Relaxed structures from a DFT study of a recoiling O atom in HfO2; monoclinic baddeleyite structure, axes a < b < c, β = 99°, bonded to 4 Hf, 192-atom cell at 0 K, 61° from pointing at a bonded neighbour, on a line that passes 0.9 Å from the O atom 2.8 Å ahead

They can include metastable forms, forms that only their symmetry keeps from distorting, and reference structures, such as a clean host or a free molecule. Many lattices were held, and may come from another functional. Learned potentials proposed many of the starting structures, and made any amorphous part.

A supercell after a recoil (64 Hf and 128 O atoms), relaxed in r2SCAN:
192
Lattice="8.4685 0 10.3744 6.806 -5.1587 -10.4056 10.183 10.3175 -0.0208" pbc="T T T"
Hf 10.706 -0.084 -9.392
Hf 15.668 4.864 -9.338
Hf 7.471 -2.92 -8.873
Hf 12.833 2.373 -8.843
O 14.535 3.393 -8.584
O 6.09 -3.983 -7.883
O 11.284 1.254 -7.889
O 11.38 -1.304 -7.793
O 16.83 3.884 -7.666
O 8.482 -3.4 -7.084
O 13.55 1.702 -6.944
Hf 15.282 2.783 -6.683
Hf 10.197 -2.478 -6.542
Hf 12.358 0.213 -6.254
Hf 17.486 5.354 -6.268
O 9.02 -0.897 -6.065
O 14.041 -0.897 -6.007
O 14.124 4.301 -6.018
O 19.193 4.286 -5.949
O 10.801 1.291 -5.311
O 15.886 1.304 -5.292
O 15.976 6.415 -5.31
O 10.832 -3.871 -5.226
O 11.331 -1.373 -5.077
O 6.288 -1.309 -5.062
O 11.294 3.777 -5.086
O 16.432 3.798 -5.073
O 3.919 -2.259 -4.648
O 8.043 0.826 -4.372
O 13.082 0.806 -4.379
O 18.267 6.063 -4.418
O 13.012 5.805 -4.307
Hf 4.536 -0.309 -4.147
Hf 9.733 -0.232 -4.113
Hf 14.827 -0.235 -4.108
Hf 14.819 4.928 -4.099
Hf 19.914 4.911 -4.083
Hf 9.797 4.986 -4.097
Hf 12.294 7.674 -3.756
Hf 6.816 -2.802 -3.666
Hf 6.867 2.336 -3.677
Hf 17.015 2.328 -3.657
Hf 11.954 2.356 -3.667
Hf 11.974 -2.827 -3.629
O 8.583 -1.746 -3.407
O 13.68 -1.746 -3.39
O 13.724 3.334 -3.428
O 8.61 3.428 -3.427
O 18.725 3.42 -3.377
O 3.17 -1.053 -2.797
O 10.396 -3.933 -2.675
O 5.306 1.222 -2.682
O 10.395 1.226 -2.714
O 15.47 1.209 -2.688
O 10.41 6.404 -2.691
O 15.464 6.38 -2.695
O 5.765 -1.307 -2.459
O 10.892 -1.271 -2.485
O 15.981 -1.268 -2.467
O 10.925 3.9 -2.492
O 15.98 3.874 -2.467
O 21.048 3.877 -2.488
O 12.779 6.899 -1.864
O 12.699 -3.467 -1.76
O 7.615 1.711 -1.777
O 17.781 6.849 -1.795
O 17.796 1.62 -1.734
O 12.678 1.72 -1.748
Hf 9.304 -2.388 -1.518
Hf 14.416 -2.402 -1.519
Hf 9.336 2.79 -1.539
Hf 14.408 2.772 -1.5
Hf 19.479 2.788 -1.53
Hf 14.402 8.046 -1.43
Hf 1.434 0.144 -1.096
Hf 6.428 0.213 -1.082
Hf 11.526 0.188 -1.075
Hf 21.703 5.336 -1.084
Hf 11.561 5.421 -1.134
Hf 16.594 5.37 -1.081
Hf 16.589 0.145 -1.038
O 13.282 4.334 -0.853
O 8.129 -0.88 -0.813
O 13.258 -0.867 -0.805
O 23.402 4.242 -0.834
O 8.166 4.288 -0.815
O 18.313 4.274 -0.816
O 18.245 -1.058 -0.608
O 2.927 -1.034 -0.434
O 15.031 -3.923 -0.138
O 4.851 1.321 -0.067
O 9.958 1.318 -0.128
O 15.079 1.287 -0.09
O 20.131 1.31 -0.118
O 9.971 6.468 -0.103
O 15.073 6.509 -0.084
O 20.126 6.453 -0.124
O 10.447 -1.356 0.096
O 15.515 -1.409 0.132
O 5.402 3.839 0.111
O 10.47 3.845 0.093
O 15.544 3.807 0.126
O 20.632 3.793 0.102
O 10.447 8.959 0.129
O 5.353 -1.287 0.172
O 7.157 0.854 0.821
O 2.136 1.052 0.811
O 7.158 6.009 0.819
O 17.344 5.987 0.831
O 22.429 5.959 0.796
O 12.324 6.098 0.759
O 17.317 0.687 0.938
O 12.229 0.81 0.855
Hf 13.93 -0.269 1.134
Hf 8.89 -0.23 1.068
Hf 8.9 4.948 1.076
Hf 19.055 4.92 1.075
Hf 13.994 4.955 1.07
Hf 3.771 -0.208 1.202
Hf 11.084 -2.834 1.508
Hf 5.995 2.34 1.523
Hf 16.167 2.335 1.544
Hf 11.1 2.39 1.486
Hf 11.107 7.521 1.539
Hf 16.2 7.518 1.536
O 17.92 3.354 1.747
O 12.827 3.452 1.746
O 12.833 -1.834 1.766
O 7.731 -1.731 1.786
O 7.668 3.461 1.795
O 12.741 8.688 1.957
O 14.596 1.226 2.495
O 9.501 1.259 2.458
O 9.536 6.409 2.498
O 14.618 6.406 2.506
O 19.679 6.389 2.459
O 4.409 1.262 2.579
O 10.041 -1.254 2.68
O 15.139 -1.305 2.7
O 9.992 3.92 2.693
O 15.127 3.889 2.71
O 20.202 3.889 2.697
O 15.123 9.06 2.74
O 6.705 1.738 3.422
O 16.893 1.73 3.443
O 11.755 1.873 3.383
O 11.85 6.839 3.421
O 21.948 6.841 3.388
O 16.921 6.904 3.426
Hf 8.448 2.794 3.679
Hf 13.547 2.783 3.686
Hf 18.611 2.779 3.68
Hf 13.554 7.942 3.723
Hf 18.68 7.937 3.668
Hf 13.393 -2.361 3.835
Hf 10.678 0.274 4.034
O 12.534 -0.533 4.068
Hf 15.716 0.171 4.119
Hf 20.825 5.328 4.121
Hf 10.668 5.362 4.13
Hf 15.771 5.364 4.121
Hf 5.618 0.179 4.169
O 17.511 4.34 4.337
O 7.331 -0.854 4.384
O 12.374 4.288 4.41
O 9.078 1.346 5.069
O 14.212 1.352 5.096
O 14.195 6.476 5.111
O 19.308 6.507 5.053
O 9.663 -1.269 5.286
O 9.574 3.836 5.313
O 14.688 3.833 5.307
O 14.695 8.982 5.331
O 11.438 0.959 5.881
O 6.338 0.843 6.038
O 11.406 6.028 6.016
O 16.499 5.986 6.013
Hf 8.071 -0.24 6.291
Hf 13.126 4.937 6.286
Hf 10.245 2.349 6.699
Hf 15.343 7.501 6.717
O 17.034 8.586 6.947
O 11.916 3.499 7.058
O 8.699 1.254 7.672
O 13.754 6.388 7.705
O 14.268 3.885 7.897
O 19.294 9.062 7.887
O 11.031 1.642 8.55
O 16.08 6.857 8.588
Hf 17.823 7.918 8.829
Hf 12.708 2.749 8.867
Hf 14.944 5.347 9.282

A supercell after a recoil (64 Hf and 128 O atoms), relaxed in r2SCAN:
192
Lattice="8.4685 0 10.3744 6.806 -5.1587 -10.4056 10.183 10.3175 -0.0208" pbc="T T T"
Hf 10.73 -0.046 -9.388
Hf 15.688 4.912 -9.344
Hf 7.536 -2.937 -8.942
Hf 12.86 2.401 -8.847
O 14.547 3.425 -8.598
O 6.124 -3.935 -7.883
O 11.304 1.278 -7.881
O 11.381 -1.291 -7.794
O 16.844 3.929 -7.673
O 8.524 -3.422 -7.136
O 13.575 1.727 -6.954
Hf 15.32 2.8 -6.715
Hf 10.209 -2.472 -6.548
Hf 12.379 0.235 -6.26
Hf 17.5 5.378 -6.258
O 9.005 -0.919 -6.047
O 14.072 -0.851 -6.025
O 14.156 4.321 -6.044
O 19.145 4.25 -5.848
O 10.807 1.301 -5.31
O 15.926 1.337 -5.311
O 15.933 6.482 -5.314
O 10.837 -3.858 -5.227
O 11.345 -1.353 -5.08
O 6.221 -1.311 -5.059
O 11.308 3.792 -5.098
O 16.44 3.841 -5.07
O 8.053 0.84 -4.373
O 13.099 0.835 -4.394
O 13.045 5.834 -4.371
O 18.276 6.118 -4.438
Hf 9.755 -0.222 -4.105
Hf 14.841 -0.208 -4.118
Hf 9.766 4.941 -4.111
Hf 14.842 4.939 -4.106
Hf 19.92 4.943 -4.063
Hf 4.54 -0.218 -3.974
Hf 11.994 7.474 -3.76
O 3.67 -2.059 -3.735
Hf 6.884 2.36 -3.673
Hf 11.961 2.369 -3.668
Hf 17.041 2.359 -3.661
Hf 6.831 -2.766 -3.649
Hf 11.994 -2.803 -3.628
O 8.602 -1.72 -3.397
O 13.705 -1.737 -3.413
O 8.616 3.427 -3.412
O 13.716 3.377 -3.426
O 18.72 3.478 -3.333
O 10.406 -3.896 -2.663
O 10.405 1.237 -2.707
O 15.491 1.245 -2.706
O 5.357 1.318 -2.68
O 10.382 6.39 -2.722
O 15.503 6.377 -2.704
O 5.876 -1.267 -2.461
O 10.915 -1.251 -2.482
O 15.974 -1.221 -2.483
O 10.921 3.895 -2.488
O 15.984 3.889 -2.467
O 21.065 3.914 -2.481
O 3.491 -0.347 -2.081
O 12.71 6.842 -1.891
O 12.716 -3.439 -1.763
O 7.629 1.727 -1.758
O 12.708 1.713 -1.777
O 17.807 6.864 -1.787
O 17.818 1.65 -1.745
Hf 14.308 8.057 -1.569
Hf 9.315 -2.356 -1.506
Hf 14.461 -2.417 -1.523
Hf 9.341 2.786 -1.512
Hf 14.423 2.791 -1.506
Hf 19.499 2.824 -1.519
Hf 1.714 0.061 -1.163
Hf 6.411 0.219 -1.072
Hf 11.558 0.2 -1.074
Hf 16.616 0.179 -1.054
Hf 11.545 5.392 -1.103
Hf 16.596 5.399 -1.08
Hf 21.705 5.381 -1.074
O 13.296 -0.865 -0.811
O 8.157 -0.838 -0.802
O 8.198 4.322 -0.818
O 13.26 4.303 -0.821
O 18.317 4.29 -0.793
O 23.39 4.279 -0.839
O 18.297 -0.961 -0.63
O 12.929 8.842 -0.204
O 14.997 -3.865 -0.093
O 9.99 1.326 -0.11
O 15.102 1.308 -0.098
O 20.161 1.346 -0.11
O 4.858 1.36 -0.065
O 9.993 6.49 -0.133
O 15.072 6.528 -0.109
O 20.125 6.488 -0.109
O 15.584 -1.38 0.126
O 5.335 -1.261 0.14
O 10.478 -1.33 0.113
O 10.479 3.841 0.12
O 15.551 3.819 0.125
O 20.642 3.829 0.106
O 5.422 3.87 0.119
O 10.398 9.003 0.108
O 2.192 0.99 0.731
O 7.159 0.861 0.847
O 12.295 0.86 0.823
O 7.181 6.025 0.828
O 17.341 5.994 0.839
O 22.433 6.013 0.815
O 12.326 6.084 0.777
O 17.337 0.725 0.937
Hf 8.896 -0.205 1.076
Hf 13.986 -0.235 1.092
Hf 19.064 4.944 1.075
Hf 8.932 4.983 1.088
Hf 14.003 4.966 1.074
Hf 3.802 -0.263 1.186
Hf 11.097 -2.79 1.53
Hf 6.004 2.359 1.522
Hf 11.121 2.382 1.512
Hf 16.183 2.356 1.548
Hf 16.187 7.529 1.502
Hf 11.219 7.618 1.484
O 7.737 -1.728 1.771
O 12.835 -1.739 1.801
O 17.929 3.378 1.762
O 7.697 3.476 1.79
O 12.831 3.464 1.788
O 12.7 8.856 2.147
O 14.613 1.226 2.503
O 9.525 1.281 2.473
O 14.619 6.425 2.5
O 19.721 6.414 2.469
O 9.597 6.461 2.464
O 4.422 1.245 2.568
O 15.159 -1.297 2.693
O 10.036 -1.227 2.692
O 10.024 3.939 2.709
O 15.14 3.901 2.713
O 20.214 3.909 2.691
O 15.145 9.05 2.736
O 16.909 1.727 3.445
O 6.702 1.78 3.436
O 11.825 1.767 3.402
O 11.9 6.85 3.391
O 16.93 6.903 3.41
O 21.992 6.921 3.447
Hf 18.663 7.954 3.646
Hf 13.519 -2.321 3.743
Hf 8.465 2.818 3.675
Hf 13.561 2.796 3.698
Hf 18.63 2.79 3.678
Hf 13.565 7.976 3.767
Hf 10.671 0.249 4.097
Hf 15.731 0.189 4.139
Hf 20.875 5.345 4.087
Hf 10.703 5.405 4.108
Hf 15.77 5.386 4.113
Hf 5.625 0.204 4.16
O 12.416 -0.753 4.346
O 7.336 -0.827 4.368
O 12.382 4.285 4.416
O 17.486 4.314 4.353
O 19.294 6.481 5.045
O 14.198 1.343 5.108
O 9.082 1.351 5.066
O 14.222 6.49 5.122
O 9.628 -1.32 5.284
O 14.705 3.845 5.31
O 9.583 3.861 5.31
O 14.706 9.009 5.343
O 6.336 0.844 6.038
O 11.378 0.921 5.983
O 16.519 6.017 6.008
O 11.451 6.081 5.998
Hf 8.086 -0.207 6.289
Hf 13.15 4.962 6.29
Hf 10.232 2.406 6.722
Hf 15.369 7.528 6.732
O 11.946 3.513 7.03
O 17.082 8.612 6.965
O 8.703 1.239 7.67
O 13.782 6.43 7.708
O 14.286 3.934 7.901
O 19.422 9.02 7.858
O 10.907 1.889 8.624
O 16.105 6.896 8.602
Hf 12.707 2.79 8.877
Hf 17.834 7.975 8.86
Hf 14.969 5.372 9.289
